Relaxed structures from a DFT study of these cases:
- a top Hf atom (originally bonded to 4 O and 3 Cl) carrying 3 HCOO (the surface has 3 Cl fewer) on chlorinated monoclinic HfO2(-111), with 9.2 Cl per nm²
- the reaction Hf(HCOO)3* + Cl* + HCOOH(g) → Hf(HCOO)4* + HCl(g) at a top Hf atom (originally bonded to 4 O and 3 Cl) on chlorinated monoclinic HfO2(-111), with 9.2 Cl per nm²
- the reaction Hf(HCOO)4* → Hf vacancy + Hf(HCOO)4(g) at a top Hf atom (originally bonded to 4 O and 3 Cl) on chlorinated monoclinic HfO2(-111), with 9.2 Cl per nm²
- the reaction Hf* + 4 Cl* → Hf vacancy + HfCl4(g) at a top Hf atom (originally bonded to 4 O and 3 Cl) on chlorinated monoclinic HfO2(-111), with 9.2 Cl per nm²
- the reaction Hf* + 4 Cl* + 4 HCOOH(g) → Hf vacancy + Hf(HCOO)4(g) + 4 HCl(g) at a top Hf atom (originally bonded to 4 O and 3 Cl) on chlorinated monoclinic HfO2(-111), with 9.2 Cl per nm²
- a top Hf atom (originally bonded to 4 O and 3 Cl) carrying 4 HCOO (the surface has 4 Cl fewer) on chlorinated monoclinic HfO2(-111), with 9.2 Cl per nm²

They can include metastable forms and reference structures, such as a clean host or a free molecule. Learned potentials proposed many of the starting structures, and made any amorphous part.

A slab (4 C, 20 Cl, 4 H, 36 Hf and 68 O atoms), relaxed in r2SCAN+rVV10 with the first 42 atoms held:
132
Lattice="11.8704 0 0 -4.9449 11.0328 0 0 0 30" pbc="T T F"
Cl 4.511 2.11 6
Cl -1.092 5.788 6.001
Cl 5.171 9.465 6
Cl -0.351 2.509 6.469
Cl 5.913 6.187 6.468
Cl 0.31 9.863 6.469
Cl 7.944 3.608 6.684
Cl 2.34 7.286 6.684
Cl -3.265 10.963 6.684
Cl 7.888 0.628 6.99
Cl 2.283 4.305 6.99
Cl -3.322 7.982 6.99
O 10.39 0.469 8.192
Hf 9.594 2.335 8.177
O 4.785 4.146 8.191
Hf 3.989 6.012 8.177
O -0.821 7.824 8.192
Hf -1.616 9.69 8.177
Hf 3.752 2.41 8.281
Hf -1.853 6.087 8.281
Hf 4.413 9.765 8.281
O 4.139 0.48 8.472
O -1.466 4.158 8.473
O 4.799 7.835 8.473
Hf 6.124 0.074 8.667
Hf 0.519 3.752 8.666
Hf 6.784 7.429 8.666
O 1.78 2.051 8.759
O 8.045 5.729 8.76
O 2.44 9.406 8.759
Hf 0.452 0.42 8.874
Hf 6.717 4.098 8.874
Hf 1.112 7.775 8.874
O 5.896 2.092 9.122
O 0.29 5.77 9.121
O 6.556 9.447 9.121
O -0.585 2.196 9.509
O 5.681 5.873 9.509
O 0.076 9.551 9.509
O 8.383 2.891 9.671
O 2.777 6.569 9.671
O -2.828 10.246 9.671
O 3.773 2.919 10.375
O -1.863 6.585 10.381
O 4.436 10.295 10.407
O 1.003 3.847 10.732
O 7.28 7.555 10.735
O 6.627 0.208 10.759
O 0.226 0.277 10.989
O 6.493 3.972 10.972
O 0.883 7.65 10.993
Hf 5.446 2.02 11.264
Hf -0.151 5.7 11.266
Hf 6.093 9.383 11.292
O 4.836 7.76 11.387
O 4.203 0.402 11.48
O -1.417 4.1 11.494
Hf -0.283 2.296 11.618
Hf 5.971 5.982 11.554
Hf 0.389 9.664 11.646
Hf 8.516 3.507 11.702
Hf 2.912 7.164 11.722
Hf -2.675 10.815 11.684
O 9.65 1.714 11.832
O -1.549 9.039 11.838
Hf 2.791 3.76 11.943
O 4.087 5.357 11.896
Hf 8.424 0.085 11.992
Hf -2.801 7.419 11.956
O 1.777 1.789 12.277
O 2.452 9.198 12.251
O 7.913 5.546 12.363
O 7.242 1.961 12.519
O 1.61 5.574 12.451
O -3.959 9.278 12.528
O 4.488 2.829 12.86
O -1.098 6.563 12.855
O 5.19 10.202 12.923
O -0.188 2.694 13.621
O 0.486 10.042 13.664
O 8.849 3.704 13.812
O 3.067 7.232 13.771
O -2.295 10.947 13.848
Cl 5.895 6.972 13.948
O 2.424 3.683 14.019
O -3.134 7.336 14.105
O 3.083 11.018 14.134
Hf 1.52 1.696 14.377
Hf 2.169 9.017 14.359
O 6.42 3.881 14.524
Hf 7.579 2.041 14.616
Hf 7.804 5.393 14.566
Hf 1.948 5.69 14.612
Hf -3.376 9.321 14.605
O 0.282 0.015 14.721
O 0.032 5.066 14.793
O 0.868 7.509 14.771
O 9.678 1.677 14.898
Hf 4.476 3.234 14.868
Hf -1.082 6.933 14.897
Hf 5.203 10.862 14.944
O 5.719 1.461 15.099
Hf -1.345 3.597 15.097
O -1.491 8.957 15.193
Hf -0.611 10.938 15.294
O 3.253 1.709 15.399
O 4.146 9.009 15.423
O -2.32 5.398 15.567
O 3.687 5.031 15.662
O 6.778 5.784 16.407
C 4.414 8.222 16.397
Cl 0.439 2.606 16.609
Cl 1.437 9.901 16.597
O 3.573 7.396 16.773
Cl 7.647 8.754 16.77
Cl 8.344 3.065 16.85
O 1.609 5.795 16.94
H 5.396 8.302 16.86
O -0.432 6.729 17.019
Cl 5.116 10.957 17.364
Cl -1.522 10.82 17.525
Cl 4.891 3.23 17.56
Hf 3.734 5.408 17.623
C 6.722 5.985 17.632
C 0.599 6.316 17.553
O 5.615 6.086 18.25
H 7.637 6.089 18.223
H 0.679 6.386 18.642
O 2.704 4.435 19.265
O 3.067 6.584 19.414
C 2.695 5.506 19.95
H 2.37 5.479 20.997

A molecule (4 C, 4 H, 1 Hf and 8 O atoms), relaxed in r2SCAN+rVV10:
17
pbc="F F F"
Hf 0 -0.001 0
O -1.507 1.592 0.05
C -2.115 1.004 0.999
O -1.662 -0.084 1.444
H -3.025 1.445 1.423
O 0.439 -1.883 1.056
C 1.46 -2.057 0.34
O 1.752 -1.199 -0.55
H 2.096 -2.94 0.479
O 1.383 1.684 -0.32
C 1.64 1.719 0.912
O 1.074 0.891 1.692
H 2.345 2.457 1.314
O -0.16 0.282 -2.179
C -0.985 -0.666 -2.25
O -1.32 -1.284 -1.191
H -1.416 -0.96 -3.216
